Relaxed structures: GaAs0.5625Sb0.4375/In0.4375Al0.5625P on GaAs(001)

Each layer is strained to the substrate's lattice, and an alloy is one quasirandom cell.

A superlattice of the two layers (Al14As15Ga24In10P24Sb9), relaxed in r2SCAN:
96
Lattice="7.9917 0 0 0 7.9917 0 0 0 34.9682" pbc="T T T"
Ga 0.047 0.008 0.719
Ga 7.97 3.989 0.797
Ga 3.938 7.97 0.803
Ga 4.014 4.009 0.881
As 1.966 0.017 2.224
As 1.97 3.982 2.236
As 6.021 3.986 2.318
Sb 6.018 7.976 2.33
Ga 1.934 5.995 3.624
Ga 1.986 2.001 3.693
Ga 6.099 5.887 3.824
Ga 5.997 2.075 3.854
As 0.053 2.012 5.207
As 3.935 2.018 5.207
As 0.086 5.976 5.217
Sb 3.95 5.982 5.261
Ga 0.081 0.003 6.629
Ga 0.102 3.99 6.648
Ga 3.898 0.121 6.746
Ga 3.884 3.881 6.768
As 1.951 0.039 8.213
Sb 6.025 0.044 8.235
As 1.951 3.956 8.218
Sb 6.028 3.956 8.234
Ga 1.985 5.98 9.588
Ga 1.906 2.013 9.704
Ga 5.99 5.997 9.802
Ga 6.126 1.999 9.921
As 0.087 2.025 11.346
Sb 3.951 2.014 11.317
Sb 0.06 5.98 11.339
Sb 3.923 5.967 11.321
Ga 0.117 0.112 12.833
Ga 3.865 0 12.905
Ga 0.037 3.897 12.926
Ga 3.978 3.983 12.997
Sb 6.002 0.035 14.342
As 1.975 0.04 14.416
As 6.012 3.932 14.37
As 1.993 3.957 14.422
Ga 6.074 5.898 15.795
Ga 1.944 5.995 15.785
Ga 2.036 2 15.917
Ga 5.946 2.061 15.963
As 0.005 5.974 17.233
As 0.005 2.013 17.276
Sb 4.015 5.992 17.364
As 3.981 2.005 17.464
In 7.989 4.008 18.915
In 7.963 7.977 18.883
Al 4.016 0.065 18.98
Al 3.996 3.935 18.966
P 2.094 4.074 20.339
P 2.072 7.913 20.334
P 5.914 0.019 20.421
P 5.895 3.981 20.388
Al 2.043 5.986 21.722
Al 5.946 5.979 21.714
In 2.028 2.005 21.795
Al 5.961 2.018 21.755
P 7.985 5.898 22.982
P 7.87 2.096 23.141
P 4 5.998 23.112
P 4.119 1.997 23.244
Al 4.024 4.033 24.492
Al 7.953 4.042 24.488
In 7.948 7.948 24.505
Al 4.029 7.958 24.497
P 2.108 0.001 25.847
P 2.005 4.004 25.752
P 5.975 4.115 25.87
P 5.87 7.883 25.966
In 2.062 2.027 27.354
In 5.936 2.024 27.35
In 2.061 5.973 27.358
Al 5.942 5.978 27.354
P 7.885 5.995 28.673
P 0.001 1.998 28.793
P 4.118 5.978 28.888
P 4.003 2.011 29.01
Al 4.036 4.032 30.284
In 7.939 4.035 30.26
Al 4.03 7.954 30.271
In 7.953 7.952 30.266
P 2.089 4.126 31.612
P 2.097 7.868 31.642
P 5.89 4.002 31.776
P 5.887 7.985 31.768
In 2.049 2.02 33.012
Al 5.95 1.996 33.085
Al 2.029 5.976 33.068
Al 5.957 5.994 33.102
P 7.919 2.013 34.41
P 0.008 5.978 34.378
P 4.077 2.01 34.53
P 3.981 5.973 34.456
